Relaxed crystal structures

Ca4TiSn3O12 (P-1), relaxed in HSE06:
{"group": "P-1", "cell": {"a": 5.468, "b": 5.618, "c": 7.824, "alpha": 89.81, "beta": 89.98, "gamma": 89.93}, "sites": [["Ti", "1c", 0, 0.5, 0], ["Sn", "1d", 0.5, 0, 0], ["Sn", "1f", 0.5, 0, 0.5], ["Sn", "1g", 0, 0.5, 0.5], ["Ca", "2i", 0.9862, 0.0521, 0.2441], ["Ca", "2i", 0.5115, 0.5477, 0.2427], ["O", "2i", 0.0913, 0.4697, 0.2424], ["O", "2i", 0.4001, 0.965, 0.2492], ["O", "2i", 0.713, 0.2975, 0.0463], ["O", "2i", 0.7998, 0.7849, 0.0475], ["O", "2i", 0.6968, 0.3003, 0.4448], ["O", "2i", 0.8038, 0.8006, 0.4472]]}

Ca4TiSn3O12 (R3), relaxed in HSE06:
{"group": "R3", "cell": {"a": 5.443, "c": 30.491}, "sites": [["Ti", "3a", 0, 0, 0.075], ["Sn", "3a", 0, 0, 0.5769], ["Sn", "3a", 0, 0, 0.4227], ["Sn", "3a", 0, 0, 0.9219], ["Ca", "3a", 0, 0, 0.1787], ["Ca", "3a", 0, 0, 0.6821], ["Ca", "3a", 0, 0, 0.3182], ["Ca", "3a", 0, 0, 0.8173], ["O", "9b", 0.6944, 0.9669, 0.119], ["O", "9b", 0.6861, 0.9637, 0.6211], ["O", "9b", 0.3299, 0.0568, 0.3788], ["O", "9b", 0.3145, 0.0354, 0.878]]}

Mg4TiGe3O12 (R3), relaxed in HSE06:
{"group": "R3", "cell": {"a": 4.967, "c": 27.531}, "sites": [["Ti", "3a", 0, 0, 0.075], ["Ge", "3a", 0, 0, 0.5777], ["Ge", "3a", 0, 0, 0.426], ["Ge", "3a", 0, 0, 0.9239], ["Mg", "3a", 0, 0, 0.1799], ["Mg", "3a", 0, 0, 0.6791], ["Mg", "3a", 0, 0, 0.3213], ["Mg", "3a", 0, 0, 0.8217], ["O", "9b", 0.6788, 0.9715, 0.1238], ["O", "9b", 0.6836, 0.973, 0.6229], ["O", "9b", 0.3068, 0.0168, 0.3786], ["O", "9b", 0.3156, 0.0248, 0.8795]]}

Ba4TiGe3O12 (P1), relaxed in HSE06:
{"group": "P1", "cell": {"a": 4.594, "b": 5.768, "c": 13.054, "alpha": 89.76, "beta": 89.87, "gamma": 90.02}, "sites": [["Ti", "1a", 0.672, 0.232, 0.668], ["Ge", "1a", 0.1658, 0.3512, 0.8222], ["Ge", "1a", 0.313, 0.7235, 0.3181], ["Ge", "1a", 0.814, 0.8453, 0.1672], ["Ba", "1a", 0.2706, 0.354, 0.1039], ["Ba", "1a", 0.7683, 0.2148, 0.3809], ["Ba", "1a", 0.7136, 0.8559, 0.8854], ["Ba", "1a", 0.2125, 0.7176, 0.6008], ["O", "1a", 0.7823, 0.3229, 0.8004], ["O", "1a", 0.2704, 0.2601, 0.6947], ["O", "1a", 0.1978, 0.8177, 0.1932], ["O", "1a", 0.6971, 0.7508, 0.2919], ["O", "1a", 0.724, 0.9344, 0.6479], ["O", "1a", 0.2285, 0.6452, 0.8311], ["O", "1a", 0.2551, 0.4296, 0.3295], ["O", "1a", 0.7564, 0.1392, 0.1556], ["O", "1a", 0.7395, 0.4152, 0.5624], ["O", "1a", 0.2465, 0.1624, 0.9204], ["O", "1a", 0.2408, 0.9098, 0.4173], ["O", "1a", 0.7427, 0.6601, 0.0676]]}

Ba4TiSi3O12 (P1), relaxed in HSE06:
{"group": "P1", "cell": {"a": 4.586, "b": 5.666, "c": 12.741, "alpha": 90.07, "beta": 89.76, "gamma": 89.92}, "sites": [["Ti", "1a", 0.672, 0.232, 0.668], ["Si", "1a", 0.1595, 0.3427, 0.8196], ["Si", "1a", 0.309, 0.731, 0.3098], ["Si", "1a", 0.8105, 0.8383, 0.1659], ["Ba", "1a", 0.2644, 0.352, 0.0929], ["Ba", "1a", 0.7622, 0.2221, 0.3711], ["Ba", "1a", 0.719, 0.8441, 0.8855], ["Ba", "1a", 0.213, 0.7116, 0.5904], ["O", "1a", 0.8024, 0.3259, 0.8002], ["O", "1a", 0.2731, 0.2679, 0.6982], ["O", "1a", 0.1614, 0.8132, 0.1965], ["O", "1a", 0.6607, 0.7599, 0.2799], ["O", "1a", 0.7231, 0.9292, 0.6469], ["O", "1a", 0.2332, 0.6142, 0.8422], ["O", "1a", 0.2509, 0.4553, 0.3285], ["O", "1a", 0.7502, 0.113, 0.145], ["O", "1a", 0.7376, 0.4138, 0.5585], ["O", "1a", 0.2426, 0.1533, 0.9078], ["O", "1a", 0.2376, 0.9084, 0.4044], ["O", "1a", 0.7428, 0.6556, 0.0736]]}

Ra4TiSi3O12 (P1), relaxed in HSE06:
{"group": "P1", "cell": {"a": 4.691, "b": 5.808, "c": 12.942, "alpha": 90.25, "beta": 89.72, "gamma": 89.56}, "sites": [["Ti", "1a", 0.672, 0.236, 0.67], ["Si", "1a", 0.1631, 0.3168, 0.8235], ["Si", "1a", 0.3038, 0.7585, 0.3132], ["Si", "1a", 0.8056, 0.8304, 0.1678], ["Ra", "1a", 0.2635, 0.351, 0.0796], ["Ra", "1a", 0.7523, 0.2505, 0.3681], ["Ra", "1a", 0.7264, 0.8171, 0.8834], ["Ra", "1a", 0.2139, 0.7092, 0.5733], ["O", "1a", 0.8165, 0.3211, 0.799], ["O", "1a", 0.2887, 0.2899, 0.7031], ["O", "1a", 0.1459, 0.7922, 0.2002], ["O", "1a", 0.6458, 0.7603, 0.2786], ["O", "1a", 0.7209, 0.9413, 0.6445], ["O", "1a", 0.2396, 0.5579, 0.877], ["O", "1a", 0.2422, 0.5113, 0.3628], ["O", "1a", 0.7536, 0.0983, 0.1438], ["O", "1a", 0.7382, 0.4172, 0.5638], ["O", "1a", 0.2345, 0.1018, 0.8967], ["O", "1a", 0.2453, 0.966, 0.3928], ["O", "1a", 0.74, 0.6479, 0.0782]]}

Mg4TiSi3O12 (P1), relaxed in HSE06:
{"group": "P1", "cell": {"a": 6.501, "b": 6.528, "c": 5.106, "alpha": 99.65, "beta": 99.45, "gamma": 86.42}, "sites": [["Ti", "1a", 0.21, 0.395, 0.214], ["Si", "1a", 0.613, 0.7902, 0.2922], ["Si", "1a", 0.7915, 0.6125, 0.7908], ["Si", "1a", 0.3947, 0.2097, 0.718], ["Mg", "1a", 0.0941, 0.9105, 0.2651], ["Mg", "1a", 0.8966, 0.0949, 0.7627], ["Mg", "1a", 0.7246, 0.2583, 0.2696], ["Mg", "1a", 0.2683, 0.7382, 0.7694], ["O", "1a", 0.0152, 0.2046, 0.1493], ["O", "1a", 0.7857, 0.9679, 0.3761], ["O", "1a", 0.9695, 0.7862, 0.8729], ["O", "1a", 0.216, 0.036, 0.6542], ["O", "1a", 0.1364, 0.6287, 0.3922], ["O", "1a", 0.3856, 0.8508, 0.1498], ["O", "1a", 0.854, 0.3861, 0.6481], ["O", "1a", 0.6101, 0.144, 0.8865], ["O", "1a", 0.2993, 0.4231, 0.8917], ["O", "1a", 0.5955, 0.7007, 0.5765], ["O", "1a", 0.7041, 0.5979, 0.0775], ["O", "1a", 0.4307, 0.2809, 0.4315]]}

Mg4TiSi3O12 (P1), relaxed in HSE06:
{"group": "P1", "cell": {"a": 6.645, "b": 6.599, "c": 5.272, "alpha": 103.53, "beta": 104.05, "gamma": 84.93}, "sites": [["Ti", "1a", 0.206, 0.388, 0.258], ["Si", "1a", 0.6048, 0.7915, 0.249], ["Si", "1a", 0.7868, 0.6112, 0.7502], ["Si", "1a", 0.3866, 0.2095, 0.7683], ["Mg", "1a", 0.0887, 0.9097, 0.3033], ["Mg", "1a", 0.8841, 0.091, 0.7997], ["Mg", "1a", 0.7313, 0.2564, 0.3143], ["Mg", "1a", 0.2531, 0.7437, 0.8141], ["O", "1a", 0.0094, 0.2017, 0.1945], ["O", "1a", 0.7789, 0.9654, 0.391], ["O", "1a", 0.9606, 0.7869, 0.8836], ["O", "1a", 0.2132, 0.0321, 0.6977], ["O", "1a", 0.1299, 0.6307, 0.4248], ["O", "1a", 0.3666, 0.8646, 0.2027], ["O", "1a", 0.8618, 0.3725, 0.7086], ["O", "1a", 0.6101, 0.1419, 0.9269], ["O", "1a", 0.2995, 0.4164, 0.9621], ["O", "1a", 0.4144, 0.2867, 0.5021], ["O", "1a", 0.6616, 0.6142, 0.4347], ["O", "1a", 0.6147, 0.6728, 0.937]]}

Mg4TiGe3O12 (P1), relaxed in HSE06:
{"group": "P1", "cell": {"a": 6.592, "b": 6.58, "c": 5.217, "alpha": 98.21, "beta": 98.19, "gamma": 86.01}, "sites": [["Ti", "1a", 0.209, 0.395, 0.212], ["Ge", "1a", 0.6035, 0.792, 0.298], ["Ge", "1a", 0.79, 0.604, 0.7978], ["Ge", "1a", 0.3971, 0.2041, 0.7149], ["Mg", "1a", 0.0896, 0.9083, 0.2605], ["Mg", "1a", 0.9031, 0.0908, 0.7607], ["Mg", "1a", 0.7301, 0.2637, 0.2609], ["Mg", "1a", 0.2657, 0.7321, 0.7597], ["O", "1a", 0.0195, 0.205, 0.1405], ["O", "1a", 0.7919, 0.9712, 0.3804], ["O", "1a", 0.9718, 0.7907, 0.8787], ["O", "1a", 0.2065, 0.0251, 0.6412], ["O", "1a", 0.1353, 0.6244, 0.3897], ["O", "1a", 0.3708, 0.8542, 0.1305], ["O", "1a", 0.8556, 0.3723, 0.63], ["O", "1a", 0.6233, 0.1366, 0.8936], ["O", "1a", 0.2925, 0.431, 0.8934], ["O", "1a", 0.5689, 0.7063, 0.6022], ["O", "1a", 0.7062, 0.5707, 0.1034], ["O", "1a", 0.4348, 0.2828, 0.4115]]}

Ra4TiSi3O12 (Pm), relaxed in HSE06:
{"group": "Pm", "cell": {"a": 5.318, "b": 5.283, "c": 11.369, "beta": 90.26}, "sites": [["Ra", "1a", 0, 0, 0], ["Ra", "1a", 0.1153, 0, 0.5139], ["Ra", "1b", 0.0049, 0.5, 0.2941], ["Ra", "1b", 0.1342, 0.5, 0.7922], ["Ti", "1a", 0.5356, 0, 0.2395], ["Si", "1a", 0.5858, 0, 0.7313], ["Si", "1b", 0.5571, 0.5, 0.0552], ["Si", "1b", 0.585, 0.5, 0.5618], ["O", "1a", 0.2061, 0, 0.2573], ["O", "1a", 0.4011, 0, 0.841], ["O", "1a", 0.7063, 0, 0.3687], ["O", "1a", 0.8839, 0, 0.7501], ["O", "1b", 0.2573, 0.5, 0.0386], ["O", "1b", 0.4012, 0.5, 0.4507], ["O", "1b", 0.7323, 0.5, 0.9417], ["O", "1b", 0.8832, 0.5, 0.5439], ["O", "2c", 0.5034, 0.2505, 0.6467], ["O", "2c", 0.6462, 0.2624, 0.1429]]}
